Relaxed structures from a DFT study of an O vacancy holding one H in amorphous In-Zn oxide (In:Zn = 1:1)

They can include metastable forms and reference structures, such as a clean host or a free molecule. Learned potentials proposed many of the starting structures, and made any amorphous part.

A periodic cell (HIn36O89Zn36, charge +1), relaxed in r2SCAN:
162
Lattice="12.8149 0 0 0 12.8149 0 0 0 12.8149" pbc="T T T"
O 1.2 11.486 0.334
O 11.238 11.889 0.303
In 5.188 12.661 0.595
O 3.113 9.237 0.662
In 9.78 10.417 0.693
O 6.478 1.534 0.775
Zn 4.995 8.979 0.957
O 8.903 3.685 1.089
Zn 7.639 5.174 1.24
O 3.858 3.517 1.346
In 4.705 5.522 1.295
O 5.669 10.786 1.296
Zn 11.82 1.905 1.39
O 0.625 6.41 1.395
O 8.438 6.912 1.491
In 10.627 7.042 1.502
Zn 12.717 12.261 1.542
O 11.642 3.829 1.563
In 8.378 0.875 1.662
O 5.66 7.434 1.847
O 10.86 9.018 1.839
Zn 2.17 10.434 1.819
In 2.348 2.089 2.056
O 8.797 11.704 2.121
O 4.13 0.892 2.295
O 0.47 1.138 2.351
O 10.208 1.462 2.514
In 5.541 2.549 2.465
O 6.258 4.579 2.48
Zn 7.048 10.961 2.628
Zn 1.672 7.256 2.82
O 3.421 6.225 2.939
Zn 7.376 7.791 2.892
In 9.917 3.549 3.029
In 12.762 4.93 2.962
O 1.153 9.076 3.025
O 12.051 11.44 3.099
O 10.756 5.835 3.151
Zn 12.038 9.496 3.349
O 7.258 1.595 3.362
O 1.574 3.536 3.356
O 2.529 11.504 3.431
Zn 4.711 7.483 3.639
Zn 10.454 12.557 3.632
O 7.567 9.486 3.777
Zn 4.065 12.614 3.994
O 5.962 11.844 4.204
Zn 0.107 2.03 4.26
O 11.656 3.479 4.286
O 8.545 4.424 4.395
In 2.863 4.808 4.418
O 0.981 6.07 4.399
Zn 2.435 9.707 4.417
O 4.676 3.593 4.46
In 6.426 4.867 4.524
O 6.442 6.97 4.488
O 4.195 9.056 4.484
In 0.654 12.071 4.542
Zn 9.76 6.128 4.738
O 1.652 1.071 4.894
O 11.748 0.498 4.988
O 11.194 9.752 5.093
O 9.139 12.201 5.11
In 7.293 0.458 5.162
In 9.163 9.858 5.224
In 5.814 10.037 5.299
O 9.166 7.674 5.689
O 4.294 0.757 5.782
O 1.222 10.438 5.755
Zn 5.021 2.563 6.077
O 7.054 2.312 6.223
Zn 11.385 3.726 6.157
O 2.987 5.738 6.279
In 8.486 3.849 6.533
O 10.154 5.191 6.463
In 7.181 7.351 6.517
Zn 12.484 9.438 6.529
O 7.493 9.718 6.532
Zn 2.425 0.788 6.555
O 6.673 5.178 6.588
In 0.949 6.135 6.613
In 10.608 0.245 6.705
O 12.263 7.521 6.872
O 4.643 10.575 7.002
O 10.188 2.344 7.061
O 0.153 4.143 7.173
Zn 2.653 10.376 7.194
O 6.893 12.693 7.237
Zn 4.91 12.438 7.274
Zn 3.7 7.191 7.411
In 10.342 7.039 7.538
O 5.474 7.894 7.559
H 2.137 2.206 7.717
O 2.347 8.552 7.703
O 9.846 11.382 7.707
O 12.449 0.552 7.785
Zn 0.165 2.337 7.874
Zn 7.92 11.206 7.868
O 2.464 12.2 7.874
O 4.979 3.066 7.969
Zn 5.448 4.999 8.165
O 8.282 6.859 8.232
In 6.818 1.809 8.446
O 12.698 10.108 8.412
Zn 5.442 9.552 8.502
O 8.206 3.654 8.586
O 0.988 6.184 8.848
O 4.906 0.589 8.991
Zn 12.287 4.982 9.026
O 3.898 5.979 8.998
O 10.23 8.6 9.024
In 3.411 2.007 9.12
In 0.743 12.117 9.067
O 8.705 0.891 9.31
In 9.925 2.581 9.261
In 10.815 10.547 9.311
O 10.647 5.874 9.42
In 1.109 8.387 9.355
Zn 8.285 8.395 9.411
O 7.318 10.026 9.392
O 12.001 3.057 9.543
Zn 2.371 5.122 9.756
In 8.383 5.42 9.825
O 6.247 5.48 9.966
O 1.638 1.045 10.231
O 4.72 10.22 10.221
O 11.764 12.121 10.425
Zn 4.788 12.192 10.38
O 3.599 3.512 10.53
O 1.405 10.545 10.506
O 6.533 2.246 10.604
Zn 5.5 3.909 10.845
In 4.662 6.847 10.776
Zn 7.751 0.441 10.88
In 10.798 7.528 10.882
O 2.731 7.902 10.855
O 9.251 3.777 11.039
O 8.621 7.209 11.004
In 0.512 2.615 11.178
O 0.063 7.956 11.184
O 1.216 4.635 11.362
In 6.626 10.106 11.406
O 10.707 9.669 11.516
In 3.09 9.928 11.537
O 6.408 12.161 11.583
Zn 10.719 0.403 11.76
In 12.558 10.584 11.846
O 5.818 8.175 11.936
O 3.708 12.136 12.02
Zn 2.034 0.222 12.082
O 11.596 2.133 12.245
In 7.662 2.872 12.263
In 1.422 6.667 12.275
O 8.93 0.999 12.368
Zn 2.967 3.774 12.379
O 3.541 5.822 12.392
O 10.911 6.152 12.508
In 10.622 4.109 12.571
O 6.357 4.577 12.614
Zn 7.68 7.665 12.627
O 1.862 2.059 12.785
O 8.047 9.586 12.812

A periodic cell (HIn36O89Zn36, charge +1), relaxed in HSE06:
162
Lattice="12.8149 0 0 0 12.8149 0 0 0 12.8149" pbc="T T T"
O 11.218 11.908 0.317
O 1.182 11.526 0.353
O 3.131 9.29 0.641
In 5.197 12.653 0.586
In 9.779 10.422 0.694
O 6.479 1.52 0.776
Zn 5.001 9.001 0.952
O 8.903 3.699 1.095
Zn 7.612 5.163 1.24
O 3.859 3.517 1.348
In 4.676 5.521 1.322
O 5.691 10.803 1.304
Zn 11.801 1.931 1.392
O 0.703 6.347 1.373
O 8.391 6.916 1.473
In 10.544 7.052 1.511
O 11.622 3.849 1.561
Zn 12.704 12.275 1.571
In 8.37 0.872 1.672
O 5.621 7.437 1.847
O 10.821 9.015 1.849
Zn 2.16 10.447 1.809
In 2.345 2.1 2.046
O 8.782 11.708 2.102
O 4.12 0.904 2.288
O 0.46 1.166 2.337
In 5.537 2.542 2.448
O 10.188 1.474 2.522
O 6.236 4.569 2.482
Zn 7.044 10.975 2.662
Zn 1.664 7.242 2.811
In 12.764 4.926 2.943
Zn 7.335 7.789 2.885
In 9.92 3.557 3.026
O 3.425 6.218 2.968
O 1.152 9.067 3.011
O 10.758 5.854 3.143
O 12.056 11.447 3.126
Zn 12.03 9.498 3.344
O 7.225 1.566 3.357
O 1.582 3.535 3.352
O 2.52 11.507 3.435
Zn 4.708 7.484 3.661
Zn 10.457 12.577 3.661
O 7.573 9.475 3.771
Zn 4.063 12.623 3.991
Zn 0.104 2.021 4.246
O 5.962 11.839 4.239
O 11.654 3.481 4.27
O 8.545 4.408 4.39
In 2.858 4.801 4.418
O 0.963 6.05 4.387
Zn 2.434 9.713 4.397
O 4.68 3.611 4.477
In 6.432 4.856 4.518
O 6.443 6.947 4.484
O 4.201 9.066 4.492
In 0.653 12.062 4.568
Zn 9.767 6.114 4.743
O 1.631 1.052 4.911
O 11.75 0.491 5.016
O 11.177 9.728 5.095
O 9.136 12.202 5.125
In 7.301 0.454 5.169
In 9.155 9.83 5.2
In 5.803 10.037 5.323
O 9.158 7.66 5.692
O 4.287 0.769 5.79
O 1.223 10.426 5.753
Zn 5.04 2.564 6.08
Zn 11.366 3.716 6.142
O 7.075 2.304 6.224
O 2.954 5.739 6.265
In 8.481 3.848 6.534
O 10.141 5.183 6.464
In 7.185 7.334 6.508
Zn 12.487 9.415 6.529
O 7.504 9.729 6.509
Zn 2.428 0.786 6.562
O 6.686 5.172 6.576
In 0.921 6.091 6.594
In 10.613 0.244 6.727
O 12.258 7.492 6.87
O 4.64 10.596 7.007
O 10.191 2.336 7.073
O 0.135 4.118 7.159
Zn 2.647 10.384 7.208
O 6.904 12.705 7.245
Zn 4.926 12.455 7.273
Zn 3.69 7.186 7.405
In 10.338 7.03 7.539
O 5.469 7.912 7.484
H 2.171 2.235 7.736
O 2.37 8.568 7.75
O 12.45 0.538 7.797
O 9.86 11.41 7.755
Zn 0.128 2.33 7.902
Zn 7.936 11.203 7.852
O 2.446 12.203 7.888
O 5.013 3.063 7.979
Zn 5.478 4.996 8.178
O 8.284 6.862 8.226
O 12.716 10.095 8.421
In 6.831 1.81 8.45
Zn 5.439 9.544 8.484
O 8.213 3.671 8.583
O 1.016 6.145 8.806
O 4.901 0.595 8.998
Zn 12.293 4.983 9.027
O 3.934 5.998 9.004
O 10.244 8.598 9.028
In 3.427 2.012 9.117
In 0.743 12.118 9.076
O 8.704 0.925 9.327
In 9.914 2.603 9.261
In 10.85 10.53 9.312
O 10.649 5.875 9.411
In 1.116 8.342 9.352
Zn 8.306 8.396 9.406
O 7.305 10.007 9.371
O 11.985 3.061 9.557
Zn 2.402 5.11 9.724
In 8.389 5.43 9.82
O 6.262 5.489 9.983
O 1.627 1.06 10.236
O 4.713 10.215 10.216
O 11.752 12.129 10.428
Zn 4.783 12.187 10.381
O 3.619 3.508 10.517
O 1.39 10.557 10.54
O 6.555 2.248 10.607
Zn 5.519 3.905 10.848
In 4.665 6.842 10.797
Zn 7.74 0.465 10.896
In 10.812 7.516 10.881
O 2.736 7.888 10.872
O 9.249 3.794 11.044
O 8.644 7.204 10.993
O 0.075 7.822 11.112
In 0.51 2.618 11.182
O 1.235 4.616 11.332
In 6.626 10.11 11.373
O 10.786 9.651 11.527
In 3.087 9.917 11.513
O 6.409 12.149 11.571
Zn 10.712 0.429 11.775
O 5.823 8.19 11.921
In 12.556 10.668 11.859
O 3.716 12.152 12.026
Zn 2.048 0.236 12.082
O 11.595 2.161 12.245
In 7.67 2.876 12.27
In 1.425 6.622 12.251
O 8.921 1.019 12.385
Zn 2.98 3.765 12.365
O 3.562 5.81 12.393
O 10.889 6.167 12.536
In 10.604 4.129 12.578
O 6.362 4.549 12.616
Zn 7.687 7.689 12.595
O 8.085 9.607 12.733
O 1.862 2.073 12.786

A periodic cell (In36O90Zn36), relaxed in r2SCAN:
162
Lattice="12.8149 0 0 0 12.8149 0 0 0 12.8149" pbc="T T T"
O 1.851 2.103 0.006
O 1.112 11.44 0.337
O 11.11 11.828 0.273
O 3.026 9.189 0.646
In 5.195 12.654 0.563
O 6.477 1.532 0.736
In 9.679 10.356 0.848
Zn 4.913 8.968 0.917
O 8.855 3.637 1.136
Zn 7.649 5.144 1.266
In 4.647 5.532 1.324
O 0.643 6.402 1.338
O 5.595 10.758 1.281
Zn 11.91 1.908 1.353
O 3.851 3.516 1.521
O 11.656 3.802 1.488
O 8.308 6.936 1.473
In 10.469 7.181 1.508
Zn 12.571 12.241 1.466
In 8.38 0.895 1.633
O 5.562 7.441 1.844
Zn 2.121 10.442 1.77
In 2.314 2.045 2.137
O 8.621 11.711 2.072
O 4.148 0.889 2.282
O 0.502 1.008 2.328
O 10.421 9.029 2.341
O 10.237 1.448 2.44
In 5.572 2.549 2.426
O 6.222 4.6 2.496
Zn 6.933 10.966 2.649
Zn 1.644 7.298 2.741
In 12.7 4.97 2.866
Zn 7.308 7.8 2.885
In 9.903 3.562 2.95
O 3.367 6.236 2.985
O 1.084 9.109 3.019
O 10.708 5.869 3.083
O 11.977 11.476 3.091
O 7.252 1.612 3.349
O 2.537 11.549 3.348
O 1.503 3.56 3.353
Zn 11.987 9.536 3.406
Zn 4.665 7.502 3.652
Zn 10.519 12.724 3.662
O 7.475 9.482 3.786
Zn 4.12 12.601 3.947
O 11.564 3.545 4.208
O 5.953 11.831 4.243
O 0.912 6.118 4.324
In 0.681 12.257 4.326
O 8.539 4.452 4.405
In 2.793 4.804 4.443
Zn 2.393 9.785 4.375
O 4.627 3.663 4.543
In 6.41 4.87 4.532
O 6.397 6.975 4.483
O 4.13 9.083 4.475
Zn 0.251 2.369 4.626
Zn 9.788 6.133 4.724
O 1.768 1.187 4.836
O 11.854 0.655 5.007
O 9.169 12.295 5.033
In 7.304 0.491 5.145
In 9.149 9.875 5.13
O 11.177 9.86 5.147
In 5.769 9.998 5.337
O 9.185 7.689 5.676
O 1.246 10.631 5.693
O 4.325 0.747 5.769
Zn 4.985 2.572 6.102
Zn 11.281 3.672 6.125
O 7.024 2.347 6.219
Zn 2.445 0.579 6.422
O 0.363 3.775 6.441
O 2.774 5.631 6.392
In 0.62 5.982 6.434
Zn 12.553 9.52 6.431
In 8.482 3.881 6.518
O 10.209 5.239 6.485
In 7.204 7.38 6.486
O 7.513 9.742 6.493
O 6.699 5.214 6.595
In 10.637 0.301 6.655
O 12.232 7.619 6.886
O 10.084 2.348 6.989
O 4.595 10.639 7.002
Zn 2.615 10.451 7.175
O 6.924 12.723 7.213
Zn 3.659 7.209 7.293
O 5.405 8.005 7.312
Zn 4.967 12.475 7.275
O 9.777 11.413 7.523
In 10.334 7.092 7.588
O 2.39 8.621 7.701
Zn 7.87 11.188 7.848
O 12.384 0.6 7.895
Zn 0.223 2.414 7.865
O 2.46 12.308 7.922
O 4.961 3.042 8.005
Zn 5.543 4.961 8.176
O 8.277 6.927 8.235
O 12.766 10.167 8.286
In 6.858 1.813 8.436
Zn 2.455 4.82 8.422
Zn 5.334 9.526 8.479
O 8.218 3.694 8.58
O 0.899 6.025 8.591
O 1.819 3.059 8.837
O 3.938 5.941 8.848
O 4.957 0.545 9.022
In 10.863 10.614 9.002
In 0.722 12.114 9.12
In 9.922 2.574 9.239
In 1.077 8.242 9.227
O 10.196 8.714 9.193
O 8.739 0.861 9.285
In 3.483 1.95 9.291
O 7.203 10.021 9.345
O 11.916 3.128 9.408
O 10.601 5.957 9.448
Zn 8.226 8.431 9.453
Zn 12.33 5.114 9.58
In 8.408 5.435 9.839
O 6.245 5.476 9.974
O 4.614 10.185 10.194
O 1.614 0.797 10.389
O 11.625 11.922 10.43
Zn 4.698 12.15 10.405
O 1.276 10.398 10.512
O 6.708 2.25 10.583
O 3.87 3.226 10.827
In 4.505 6.673 10.766
O 2.666 7.785 10.82
Zn 7.73 0.437 10.869
Zn 5.63 3.876 10.907
O 0.005 7.649 10.905
In 0.622 2.579 10.953
O 9.384 3.82 11.05
O 8.526 7.22 10.998
In 10.706 7.536 10.987
O 0.269 4.646 11.437
In 6.524 10.069 11.383
In 2.994 9.818 11.501
O 6.37 12.135 11.545
Zn 10.705 0.391 11.756
O 5.681 8.115 11.895
In 12.46 10.505 11.877
O 3.663 12.079 12.062
Zn 1.991 0.196 12.235
O 11.732 2.023 12.153
In 1.306 6.476 12.155
O 8.928 0.991 12.338
In 7.819 2.907 12.253
O 10.934 9.197 12.301
In 11.031 4.164 12.355
O 3.389 5.646 12.403
Zn 3.17 3.558 12.509
O 6.376 4.58 12.644
O 10.742 6.188 12.598
Zn 7.542 7.638 12.604
O 8.022 9.56 12.69

A periodic cell (HIn36O89Zn36, charge -1), relaxed in r2SCAN:
162
Lattice="12.8149 0 0 0 12.8149 0 0 0 12.8149" pbc="T T T"
O 1.168 11.498 0.335
O 11.218 11.889 0.304
In 9.714 10.435 0.649
In 5.197 12.666 0.562
O 6.492 1.534 0.749
O 3.078 9.255 0.652
Zn 4.952 8.981 0.926
O 8.911 3.697 1.102
Zn 7.63 5.148 1.236
Zn 11.813 1.926 1.327
In 4.644 5.5 1.28
O 5.636 10.776 1.262
O 3.9 3.473 1.395
O 0.628 6.37 1.37
O 11.629 3.844 1.523
O 8.318 6.935 1.499
Zn 12.687 12.286 1.543
In 8.382 0.874 1.641
In 10.469 7.107 1.573
O 5.563 7.419 1.822
Zn 2.144 10.463 1.799
O 10.761 9.078 1.881
In 2.335 2.083 2.056
O 8.718 11.692 2.057
O 4.124 0.881 2.28
O 0.456 1.163 2.332
O 10.219 1.442 2.483
In 5.566 2.531 2.45
O 6.228 4.587 2.472
Zn 6.996 10.967 2.612
Zn 1.645 7.253 2.769
In 12.741 4.928 2.923
O 3.379 6.186 2.942
Zn 7.28 7.798 2.89
In 9.914 3.552 2.979
O 1.123 9.075 2.977
O 12.079 11.477 3.126
O 10.744 5.856 3.152
O 7.263 1.593 3.349
O 1.564 3.535 3.35
Zn 12.023 9.534 3.327
O 2.521 11.502 3.426
Zn 4.646 7.46 3.632
Zn 10.501 12.615 3.653
O 7.515 9.486 3.764
Zn 4.027 12.647 4.008
O 11.626 3.477 4.238
O 5.942 11.842 4.176
Zn 0.154 2.08 4.291
O 0.948 6.088 4.349
O 8.55 4.434 4.382
Zn 2.404 9.694 4.377
O 4.657 3.628 4.488
In 2.815 4.794 4.462
In 6.429 4.863 4.509
O 6.381 6.97 4.477
O 4.159 9.037 4.486
In 0.685 12.099 4.588
Zn 9.782 6.109 4.764
O 1.693 1.076 4.916
O 11.78 0.53 5.015
In 7.276 0.452 5.146
O 11.159 9.775 5.058
O 9.136 12.212 5.057
In 9.137 9.872 5.194
In 5.779 10.047 5.282
O 9.151 7.67 5.67
O 1.188 10.391 5.716
O 4.324 0.771 5.752
Zn 5.035 2.57 6.081
O 7.074 2.311 6.194
Zn 11.411 3.661 6.16
O 2.869 5.745 6.321
In 8.507 3.844 6.513
O 10.208 5.174 6.473
In 0.771 6.054 6.536
In 7.178 7.369 6.486
Zn 12.435 9.443 6.493
O 7.475 9.714 6.5
Zn 2.453 1.038 6.648
O 6.721 5.201 6.556
In 10.602 0.263 6.71
O 0.379 3.961 6.768
O 12.179 7.53 6.766
O 10.13 2.342 6.979
O 4.623 10.594 6.973
Zn 2.617 10.383 7.169
O 6.874 12.681 7.202
Zn 3.673 7.212 7.34
Zn 4.85 12.464 7.287
O 5.451 7.901 7.508
In 10.327 7.024 7.564
O 9.812 11.36 7.631
O 12.39 0.603 7.83
Zn 0.366 2.353 7.836
O 2.389 8.589 7.767
Zn 7.883 11.196 7.846
O 2.407 12.179 7.787
O 5.098 3.123 7.954
Zn 5.547 5.028 8.153
O 8.261 6.844 8.214
In 6.842 1.789 8.428
O 12.661 10.099 8.371
Zn 5.361 9.55 8.48
O 8.246 3.674 8.58
O 0.856 6.23 8.762
In 3.341 2.091 8.89
O 3.916 5.948 8.92
O 4.93 0.634 8.977
O 10.156 8.637 9.016
In 0.729 12.13 9.033
Zn 2.333 5.003 9.069
In 9.962 2.572 9.212
O 8.761 0.861 9.265
In 1.073 8.397 9.345
In 10.784 10.568 9.254
O 11.989 3.086 9.385
Zn 8.206 8.39 9.371
O 7.247 10.021 9.353
H 1.612 3.671 9.517
O 10.609 5.949 9.471
Zn 12.308 5.07 9.552
In 8.403 5.418 9.843
O 6.243 5.475 9.975
O 4.658 10.251 10.193
O 1.511 0.9 10.312
O 11.712 12.082 10.397
Zn 4.728 12.258 10.37
O 1.358 10.478 10.49
O 6.74 2.238 10.595
O 3.834 3.187 10.613
Zn 5.609 3.823 10.805
In 4.545 6.717 10.796
Zn 7.765 0.443 10.854
In 10.698 7.613 10.915
O 2.675 7.827 10.878
O 9.387 3.823 11.044
O 8.52 7.241 10.974
In 0.545 2.621 11.062
O 12.809 7.915 11.13
In 6.548 10.095 11.369
O 0.161 4.726 11.492
O 10.666 9.694 11.542
In 3.056 9.883 11.512
O 6.394 12.159 11.541
Zn 10.738 0.412 11.735
In 12.525 10.612 11.834
O 5.708 8.14 11.9
O 3.688 12.134 12.026
Zn 2.008 0.229 12.09
O 11.651 2.094 12.186
In 1.272 6.526 12.195
In 7.822 2.907 12.258
O 3.383 5.618 12.35
O 8.948 0.97 12.352
Zn 3.257 3.509 12.358
In 10.959 4.257 12.403
O 6.367 4.569 12.601
O 10.708 6.306 12.565
Zn 7.577 7.644 12.601
O 1.872 2.123 12.767
O 7.986 9.565 12.755

A periodic cell (HIn36O89Zn36, charge -1), relaxed in HSE06:
162
Lattice="12.8149 0 0 0 12.8149 0 0 0 12.8149" pbc="T T T"
O 11.202 11.904 0.316
O 1.151 11.52 0.351
In 5.201 12.651 0.548
O 3.085 9.29 0.622
O 6.485 1.503 0.74
In 9.716 10.43 0.652
Zn 4.95 8.99 0.912
O 8.858 3.657 1.151
Zn 7.599 5.127 1.244
Zn 11.787 1.951 1.334
In 4.603 5.506 1.321
O 5.643 10.782 1.263
O 3.901 3.48 1.392
O 0.688 6.318 1.359
O 11.593 3.868 1.516
O 8.279 6.925 1.48
In 8.377 0.884 1.642
In 10.406 7.108 1.58
Zn 12.676 12.302 1.563
O 5.524 7.42 1.825
Zn 2.132 10.464 1.785
O 10.706 9.066 1.914
In 2.333 2.102 2.04
O 8.696 11.7 2.017
O 4.112 0.9 2.269
O 0.451 1.192 2.312
In 5.571 2.524 2.406
O 10.204 1.444 2.496
O 6.191 4.581 2.481
Zn 6.996 10.974 2.621
Zn 1.625 7.238 2.779
In 12.732 4.92 2.911
Zn 7.247 7.789 2.881
In 9.905 3.554 2.982
O 3.374 6.188 2.98
O 1.12 9.067 2.969
O 10.741 5.872 3.147
O 12.088 11.483 3.145
O 7.232 1.576 3.338
O 1.569 3.537 3.347
Zn 12.01 9.538 3.323
O 2.517 11.504 3.421
Zn 4.646 7.462 3.658
O 7.517 9.477 3.749
Zn 10.507 12.631 3.678
Zn 4.03 12.659 3.994
O 11.621 3.472 4.217
O 5.948 11.84 4.191
Zn 0.161 2.072 4.279
O 0.922 6.065 4.344
O 8.545 4.425 4.382
Zn 2.406 9.704 4.355
O 4.649 3.664 4.526
In 2.804 4.791 4.473
In 6.428 4.854 4.511
O 6.383 6.951 4.476
O 4.167 9.049 4.495
In 0.688 12.091 4.6
Zn 9.787 6.101 4.769
O 1.681 1.056 4.931
O 11.786 0.521 5.037
In 7.289 0.451 5.14
O 11.14 9.76 5.059
O 9.131 12.207 5.054
In 9.127 9.849 5.16
In 5.776 10.056 5.288
O 9.144 7.663 5.672
O 1.195 10.385 5.711
O 4.328 0.774 5.751
Zn 5.057 2.566 6.079
Zn 11.393 3.653 6.139
O 7.099 2.304 6.19
O 2.835 5.756 6.316
In 8.506 3.847 6.516
O 6.74 5.203 6.55
O 10.201 5.171 6.476
In 0.745 6.026 6.525
In 7.184 7.361 6.482
Zn 12.44 9.424 6.481
O 7.48 9.719 6.471
In 10.617 0.275 6.726
Zn 2.464 1.004 6.654
O 0.36 3.944 6.754
O 12.167 7.51 6.759
O 10.127 2.339 6.985
O 4.629 10.607 6.972
Zn 2.616 10.387 7.177
O 6.895 12.69 7.193
Zn 4.882 12.475 7.278
Zn 3.663 7.207 7.351
O 5.454 7.899 7.473
In 10.326 7.018 7.57
O 9.825 11.395 7.653
O 12.398 0.609 7.841
O 2.412 8.603 7.814
Zn 7.897 11.189 7.821
O 2.392 12.171 7.812
Zn 0.355 2.373 7.879
O 5.151 3.125 7.956
Zn 5.578 5.035 8.163
O 8.271 6.856 8.211
In 6.865 1.787 8.425
O 12.679 10.094 8.364
Zn 5.364 9.543 8.463
O 8.265 3.699 8.581
O 0.866 6.213 8.725
In 3.395 2.122 8.859
O 3.935 5.944 8.929
O 4.951 0.639 8.974
O 10.177 8.643 9.036
In 0.722 12.134 9.041
Zn 2.342 5.003 9.053
In 9.956 2.595 9.211
In 10.816 10.557 9.224
O 8.761 0.896 9.275
In 1.08 8.373 9.349
O 7.241 10.008 9.334
O 11.969 3.095 9.405
Zn 8.231 8.394 9.38
O 10.613 5.957 9.468
H 1.597 3.673 9.558
Zn 12.319 5.084 9.56
In 8.414 5.431 9.843
O 6.258 5.491 9.989
O 4.653 10.246 10.19
O 1.433 0.866 10.356
O 11.675 12.063 10.393
Zn 4.725 12.257 10.363
O 1.331 10.455 10.516
O 6.765 2.252 10.59
O 3.844 3.203 10.593
Zn 5.628 3.823 10.807
In 4.549 6.712 10.803
Zn 7.755 0.465 10.869
In 10.718 7.606 10.926
O 2.687 7.812 10.886
O 8.547 7.236 10.971
In 0.537 2.612 11.066
O 9.399 3.849 11.06
O 0.01 7.798 11.07
In 6.548 10.099 11.34
O 0.167 4.712 11.497
In 3.051 9.87 11.485
O 6.393 12.147 11.524
O 10.738 9.649 11.613
Zn 10.73 0.428 11.747
In 12.518 10.675 11.845
O 5.713 8.151 11.883
O 3.692 12.15 12.023
Zn 2.014 0.236 12.106
O 11.648 2.107 12.191
In 1.284 6.503 12.192
In 7.843 2.916 12.254
Zn 3.268 3.515 12.343
O 8.941 0.99 12.36
In 10.989 4.279 12.385
O 3.408 5.624 12.359
O 6.385 4.529 12.597
O 10.718 6.316 12.588
Zn 7.582 7.664 12.577
O 8.009 9.583 12.694
O 1.883 2.142 12.762

A periodic cell (HIn36O89Zn36, charge +1), relaxed in r2SCAN:
162
Lattice="12.8149 0 0 0 12.8149 0 0 0 12.8149" pbc="T T T"
O 11.14 11.845 0.343
O 1.131 11.478 0.361
In 5.152 12.701 0.546
O 3.091 9.272 0.654
O 6.441 1.569 0.755
Zn 4.967 9.013 0.93
In 9.74 10.342 0.924
O 8.87 3.681 1.088
Zn 7.647 5.215 1.188
In 4.723 5.547 1.232
O 5.709 10.813 1.188
O 0.68 6.383 1.335
Zn 11.789 1.873 1.353
O 3.881 3.536 1.356
O 8.405 6.963 1.439
O 11.664 3.788 1.538
In 10.594 7.191 1.485
Zn 12.65 12.264 1.546
In 8.348 0.908 1.644
O 5.663 7.467 1.791
Zn 2.126 10.463 1.8
In 2.34 2.116 2.037
O 8.724 11.747 2.16
O 4.11 0.912 2.28
O 0.467 1.142 2.324
O 6.276 4.623 2.447
O 10.418 8.991 2.425
O 10.19 1.475 2.495
In 5.54 2.582 2.461
Zn 6.969 11.017 2.64
Zn 1.68 7.289 2.738
In 12.755 4.952 2.908
O 3.432 6.273 2.864
Zn 7.399 7.829 2.868
In 9.925 3.582 3.008
O 1.098 9.086 2.995
O 10.764 5.856 3.086
O 12.019 11.441 3.105
O 7.235 1.62 3.346
O 1.579 3.554 3.353
Zn 12.014 9.501 3.441
O 2.495 11.536 3.414
Zn 4.742 7.504 3.592
Zn 10.419 12.576 3.616
O 7.51 9.524 3.765
Zn 4.027 12.651 3.992
Zn 0.053 2.006 4.184
O 5.913 11.869 4.197
O 11.658 3.499 4.255
In 2.908 4.852 4.325
O 4.713 3.63 4.418
O 8.59 4.466 4.399
O 0.98 6.102 4.352
O 4.187 9.065 4.44
Zn 2.436 9.716 4.354
In 6.475 4.91 4.49
O 6.464 7.012 4.462
In 0.635 12.08 4.548
Zn 9.877 6.16 4.741
O 11.731 0.511 4.969
O 1.589 1.104 4.97
In 7.27 0.479 5.144
O 9.104 12.243 5.065
In 9.168 9.865 5.162
O 11.204 9.876 5.183
In 5.794 10.045 5.284
O 9.24 7.685 5.708
O 1.243 10.425 5.705
O 4.252 0.783 5.776
Zn 5.036 2.577 6.023
H 1.028 3.383 6.026
O 7.072 2.338 6.196
Zn 11.409 3.647 6.157
O 3.023 5.761 6.187
In 8.527 3.881 6.508
O 10.283 5.191 6.471
In 0.985 6.184 6.531
In 7.24 7.402 6.503
Zn 12.536 9.419 6.482
O 7.492 9.713 6.486
Zn 2.391 0.766 6.617
O 6.749 5.24 6.552
In 10.573 0.278 6.666
O 0.487 3.78 6.727
O 12.284 7.537 6.936
O 10.168 2.36 7.007
O 4.623 10.591 6.983
Zn 2.64 10.337 7.164
O 6.846 12.715 7.222
Zn 3.743 7.184 7.341
Zn 4.864 12.462 7.288
O 5.496 7.916 7.527
O 9.739 11.376 7.535
In 10.387 7.015 7.62
O 2.316 8.484 7.618
Zn 7.827 11.194 7.836
O 12.324 0.496 7.91
O 5.028 3.167 7.889
O 2.396 12.121 7.888
Zn 0.42 2.18 8.085
Zn 5.508 5.079 8.105
O 8.336 6.915 8.248
O 12.74 10.089 8.339
In 6.803 1.844 8.409
Zn 5.403 9.562 8.5
O 8.242 3.69 8.557
O 1.032 5.967 8.644
In 3.286 2.189 8.789
O 4.807 0.713 8.938
O 3.92 6.004 8.946
In 10.824 10.577 9.013
In 0.704 12.03 9.123
In 9.965 2.604 9.217
O 10.247 8.652 9.243
O 8.721 0.921 9.268
In 1.111 8.306 9.285
O 12.042 3.109 9.43
O 7.271 10.027 9.372
O 10.64 5.874 9.485
Zn 8.267 8.416 9.483
Zn 2.426 4.986 9.59
Zn 12.391 5.136 9.613
In 8.388 5.422 9.829
O 6.253 5.509 9.932
O 4.647 10.301 10.174
Zn 4.659 12.307 10.325
O 1.314 0.818 10.403
O 3.578 3.495 10.458
O 11.529 11.846 10.489
O 6.543 2.285 10.553
O 1.257 10.383 10.563
Zn 5.487 3.915 10.74
In 4.646 6.853 10.741
Zn 7.73 0.474 10.821
O 2.727 7.892 10.832
O 0.045 7.557 10.901
O 9.25 3.767 11.028
O 8.579 7.186 11.03
In 10.75 7.487 11.018
O 0.971 4.657 11.122
In 0.473 2.574 11.168
In 6.558 10.202 11.392
In 3.049 9.927 11.51
O 6.321 12.254 11.493
Zn 10.624 0.326 11.773
O 5.774 8.237 11.889
In 12.452 10.511 11.944
O 3.645 12.145 12.011
Zn 1.946 0.193 12.143
O 11.541 2.073 12.206
In 7.628 2.891 12.24
In 1.421 6.562 12.194
Zn 3.134 3.651 12.34
O 3.503 5.731 12.319
O 8.868 1.005 12.353
O 11.043 9.079 12.464
In 10.588 4.075 12.59
O 6.33 4.606 12.572
O 10.876 6.099 12.604
Zn 7.629 7.756 12.611
O 8.134 9.664 12.618
O 1.89 2.122 12.763
